Relaxed surfaces of In3AsTe3 (Cm)

Miller indices refer to the conventional cell with roughly a = 14.7 Å, b = 4.4 Å, c = 7.7 Å, beta = 98.9°. A slab's termination, or an adsorbate's site, needn't be the most stable one. Unless it was free, the lattice is the bulk crystal's, which may come from another functional.

A (511) slab (5 As, 15 In and 15 Te atoms), relaxed in r2SCAN+rVV10 with the first 7 atoms held:
35
Lattice="8.7307 0 0 4.3671 12.2946 0 0 0 23.4839" pbc="T T F"
Te 4.133 7.592 11.542
As 8.66 1.431 11.723
In 2.061 2.964 11.677
In 6.574 3.081 11.659
Te 8.944 7.794 11.699
In 6.402 9.086 11.688
Te 4.337 1.304 11.942
Te 4.3 7.861 6.599
Te 8.475 1.267 7.077
Te 4.501 1.386 7.147
As 8.639 7.429 7.139
In 2.072 2.448 7.762
In 10.766 8.742 7.837
In 6.549 8.822 7.837
Te 6.343 4.438 9.283
Te 2.376 4.694 9.441
In 8.533 6.043 9.433
In 8.671 12.226 9.471
In 13.053 12.277 9.51
As 6.482 10.723 9.612
Te 10.879 10.52 9.98
In 8.682 5.833 13.733
In 4.468 5.974 13.791
As 6.537 4.363 13.948
Te 6.83 10.875 13.925
Te 10.625 11.024 13.941
In 8.723 0.016 13.998
Te 2.226 4.239 14.184
In 11.231 8.763 15.214
In 6.394 8.649 15.487
In 6.364 2.331 15.801
Te 8.833 7.429 16.149
As 4.361 7.258 16.184
Te 8.926 1.552 16.272
Te 3.875 1.888 16.352

A (20-1) slab (4 As, 12 In and 12 Te atoms), relaxed in r2SCAN+rVV10 with the first 10 atoms held:
28
Lattice="4.3428 0 0 2.1714 9.5701 0 0 0 36.0448" pbc="T T F"
Te 4.343 0.79 14.699
In 2.171 2.588 14.941
Te 4.343 7.298 16.015
As 2.171 3.534 17.39
In 4.343 5.06 17.582
Te 2.171 9.472 18.462
In 2.171 1.591 19.213
Te 4.343 5.839 20.345
In 2.171 7.636 20.587
Te 2.171 2.776 21.661
Te 4.343 8.847 7.166
In 4.343 0.552 8.347
Te 2.171 5.274 8.666
In 4.343 6.782 9.385
Te 4.343 2.238 10.398
As 4.343 8.01 11.715
In 2.171 9.516 11.99
Te 2.171 4.409 12.788
In 4.343 6.095 13.581
As 2.171 8.6 23.022
In 2.171 0.549 23.257
Te 4.343 4.967 24.117
In 2.171 6.668 24.853
Te 2.171 1.31 25.991
In 4.343 3.117 26.278
Te 2.171 7.796 27.342
In 2.171 5.241 28.33
As 4.343 3.824 28.798

A (010) slab (8 As, 24 In and 24 Te atoms), relaxed in r2SCAN+rVV10 with the first 14 atoms held:
56
Lattice="7.574 0 0 2.3903 14.2684 0 0 0 29.5398" pbc="T T F"
Te 3.981 2.721 13.684
Te 6.194 5.892 13.684
In 1.199 7.153 13.684
Te 8.449 9.866 13.684
In 3.491 10.614 13.684
As 3.554 13.278 13.684
In 6.011 14.205 13.684
In 0.004 0.019 15.856
Te 7.254 2.732 15.856
In 2.296 3.48 15.856
As 2.359 6.144 15.856
In 4.816 7.071 15.856
Te 5.176 9.856 15.856
Te 7.389 13.026 15.856
Te 7.881 2.386 6.138
Te 7.321 13.359 6.947
As 2.073 6.276 6.984
Te 5.052 9.831 7.023
In 2.104 3.771 7.619
In 4.355 7.291 7.616
In 7.313 0.217 7.666
Te 8.391 9.944 9.161
In 3.473 10.559 9.2
Te 6.131 5.898 9.318
In 8.684 7.231 9.288
In 6.057 14.151 9.251
Te 3.995 2.707 9.36
As 3.602 13.236 9.41
Te 7.322 2.691 11.13
In 2.326 3.539 11.544
As 2.303 6.192 11.481
In 4.782 7.075 11.537
Te 5.123 9.86 11.485
Te 7.381 13.03 11.512
In 2.389 14.249 11.544
Te 6.186 5.895 18.028
In 1.193 7.115 17.996
In 3.522 10.673 17.996
In 5.977 14.209 18.003
Te 3.928 2.726 18.055
As 3.499 13.326 18.059
Te 8.517 9.825 18.41
As 2.407 6.102 20.13
Te 5.19 9.841 20.18
Te 7.326 13.032 20.222
In 7.489 0.096 20.252
In 2.278 3.425 20.34
In 4.862 7.017 20.289
Te 7.196 2.809 20.379
In 3.16 0.157 21.924
In 8.508 7.351 21.874
In 3.3 10.906 21.921
Te 3.856 2.697 22.516
Te 6.126 6.224 22.593
As 3.268 13.411 22.555
Te 9.076 9.52 23.402

A (312) slab (5 As, 15 In and 15 Te atoms), relaxed in r2SCAN+rVV10 with the first 14 atoms held:
35
Lattice="9.7345 0 0 -4.852 10.4387 0 0 0 26.8466" pbc="T T F"
In 1.962 8.194 11.271
As 4.012 9.883 11.417
Te -2.893 6.617 11.789
In 7.883 1.686 12.37
Te 0.296 3.488 12.749
In -3.762 8.921 12.944
Te 2.892 0.668 13.262
In -0.944 5.94 13.58
As 1.106 7.629 13.726
Te 3.935 4.362 14.098
In 0.125 9.87 14.679
Te 7.125 1.234 15.058
In 3.066 6.667 15.253
Te 4.868 8.853 15.572
Te 7.839 0.677 7.351
Te -0.939 5.302 8.612
In 7.436 2.994 8.69
As 2.212 1.916 8.846
In 0.117 0.512 9.218
Te -0.041 8.921 9.56
In 1.169 4.087 9.992
Te 3.228 5.882 10.384
In 3.896 0.842 10.539
Te 5.785 2.961 11.012
In 5.9 3.654 15.872
As -1.886 5.481 16.021
In 0.237 4.533 17.132
In -2.811 7.71 17.114
Te 0.514 1.856 17.357
Te -0.67 9.543 17.416
In 3.206 1.768 17.547
Te 1.996 6.517 17.985
As 5.305 2.968 18.414
In 4.435 5.338 18.75
Te 5.995 7.337 19.704

A (113) slab (5 As, 15 In and 15 Te atoms), relaxed in r2SCAN+rVV10 with the first 14 atoms held:
35
Lattice="7.5525 0 0 2.5472 14.8531 0 0 0 26.1566" pbc="T T F"
In 5.2 13.055 11.215
Te 5.072 7.934 11.354
Te 3.728 0.781 11.782
In 6.415 0.137 12.278
In 7.584 7.668 12.396
As 8.978 9.925 12.599
Te 7.935 2.484 12.711
In 3.952 9.459 13.307
Te 3.824 4.339 13.446
Te 5.026 12.039 13.874
In 7.714 11.395 14.37
In 6.336 4.073 14.488
As 7.73 6.33 14.691
Te 9.233 13.742 14.803
Te 5.089 0.307 7.286
As 1.537 2.546 8.097
In 7.455 0.634 8.518
In 3.916 2.032 9.109
Te 6.292 11.501 9.235
In 7.849 4.067 9.838
Te 5.138 4.394 9.848
As 2.708 13.594 10.43
Te 1.695 6.278 10.632
In 8.626 11.536 10.592
In 2.181 2.628 15.187
In 2.698 6.133 15.362
Te 3.867 8.551 15.988
In 5.14 0.821 16.09
Te 2.556 0.16 16.36
In 6.621 7.864 16.543
As 6.772 2.7 16.743
Te 7.781 10.333 16.92
Te 2.461 4.381 17.591
In 5.241 4.482 17.849
Te 6.331 6.632 19.042

A (311) slab (4 As, 12 In and 12 Te atoms), relaxed in r2SCAN+rVV10 with the first 10 atoms held:
28
Lattice="8.7307 0 0 -2.2035 9.4818 0 0 0 25.669" pbc="T T F"
Te 4.133 6.914 10.931
Te 0.213 7.074 11.13
In 6.402 8.334 11.417
As 6.5 3.359 12.521
Te 2.176 3.185 12.705
In -0.1 4.861 12.83
In 4.413 4.978 12.839
Te 1.973 9.396 13.766
Te 0.256 0.074 13.965
In 6.445 1.334 14.252
In -0.144 2.155 6.827
Te 2.143 4.235 8.062
Te 6.295 4.187 8.103
In -0.16 5.289 9.015
Te 4.292 0.596 9.582
As -0.073 0.749 9.563
In 2.077 2.171 10.028
In 6.507 2.156 10.117
As 4.136 5.879 15.372
Te -0.064 5.718 15.567
In 6.342 7.35 15.736
In 2.042 7.625 15.844
In 4.272 3.52 16.539
Te 6.922 2.612 16.834
Te 2.499 1.59 17.375
In 6.288 0.133 17.947
As 1.608 8.972 18.198
Te 6.317 8.157 18.414

A (510) slab (5 As, 15 In and 15 Te atoms), relaxed in r2SCAN+rVV10 with the first 17 atoms held:
35
Lattice="7.574 0 0 1.1951 12.9912 0 0 0 28.3842" pbc="T T F"
Te 6.194 5.05 11.675
In 4.816 7.512 11.882
Te 5.176 12.671 11.94
In 2.296 1.911 12.498
As 2.359 7.003 12.657
In 1.199 9.372 13.006
Te 7.254 1.5 13.123
Te 6.194 8.68 14.06
Te 3.981 3.309 14.325
In 4.816 11.142 14.267
In 2.296 5.54 14.883
As 2.359 10.633 15.042
In 0.004 0.01 15.391
Te 7.254 5.13 15.508
Te 6.194 12.309 16.444
In 3.62 1.78 16.652
Te 3.981 6.939 16.709
Te 5.126 5.28 7.258
In 3.452 7.223 8.198
Te 0.795 6.978 8.263
Te 5.179 9.082 9.478
In 4.428 4.153 9.682
As 2.147 3.101 10.116
Te 8.371 10.796 10.628
In 3.446 10.972 10.616
In 1.251 5.558 10.663
In 2.085 8.886 17.006
As 1.252 0.998 17.49
In 7.765 3.395 17.683
Te 7.574 9.208 18.607
Te 5.078 2.944 18.73
In 3.541 5.32 19.14
In 7.311 6.625 19.598
As 1.175 4.53 19.877
Te 4.9 6.98 20.861

A (22-1) slab (6 As, 18 In and 18 Te atoms), relaxed in r2SCAN+rVV10 with the first 16 atoms held:
42
Lattice="7.5525 0 0 -3.6457 15.3307 0 0 0 26.0065" pbc="T T F"
Te 3.774 0.016 10.73
As -2.32 9.927 11.223
In 6.286 0.933 11.292
Te 2.479 4.572 11.608
In 0.206 10.465 11.878
Te -3.314 14.096 12.284
In 5.167 4.855 12.371
Te 1.327 8.148 12.756
As 6.431 2.729 13.25
In 3.839 9.064 13.319
Te 0.032 12.704 13.635
In 1.405 3.267 13.904
Te 5.437 6.897 14.311
In 2.719 12.987 14.398
Te 2.525 0.949 14.783
As 3.984 10.861 15.277
As -1.382 9.773 7.168
Te 3.755 3.077 7.475
Te -2.048 12.24 7.756
In 1.244 15.225 7.778
Te 2.592 7.326 8.205
In 0.984 9.502 8.255
In 6.087 3.617 8.809
As 0.017 1.529 9.032
In 4.998 8.357 9.124
Te 1.437 11.877 9.671
In 2.417 2.318 9.853
Te -0.989 6.031 10.111
In 4.202 12.08 10.237
In 5.205 1.841 15.448
In -1.107 11.472 16.03
Te 1.224 5.022 16.104
Te 2.971 14.932 16.455
In 3.989 5.887 16.598
Te -0.049 9.088 16.899
In 2.05 2.489 17.144
In 2.551 9.854 17.272
As 5.372 3.69 17.356
Te -1.006 13.552 17.857
In 1.622 12.601 18.025
Te 3.897 7.811 18.564
Te 3.873 2.552 19.14

A (11-3) slab (5 As, 15 In and 15 Te atoms), relaxed in r2SCAN+rVV10 with the first 14 atoms held:
35
Lattice="7.5525 0 0 2.6082 14.2358 0 0 0 25.6965" pbc="T T F"
Te 3.678 2.704 11.535
In 3.789 10.618 11.721
Te 6.636 6.261 11.778
As 3.934 13.273 11.818
In 6.365 3.446 11.869
In 6.46 14.117 11.894
Te 8.829 9.574 11.979
Te 2.429 6.245 13.718
In 10.092 14.159 13.904
As 7.63 2.578 14
Te 5.387 9.801 13.961
In 2.603 3.422 14.077
In 5.117 6.987 14.052
Te 7.581 13.114 14.161
Te 4.025 13.699 7.243
Te 8.903 9.949 7.431
In 3.778 11.156 8.021
Te 3.345 5.896 8.797
In 8.722 7.592 9.131
In 5.75 7.241 9.218
Te 7.642 13.691 9.368
Te 7.742 2.929 9.546
In 0.246 0.182 9.69
As 5.279 9.859 9.67
In 7.673 10.967 9.828
In 5.994 3.563 15.752
As 6.486 6.088 16.177
In 1.37 7.159 16.214
Te 3.657 2.404 16.409
Te 8.358 9.898 16.422
In 4.714 11.094 16.373
Te 3.661 13.558 16.442
In 5.052 7.656 17.708
As 6.348 9.909 18.123
Te 2.759 6.463 18.524
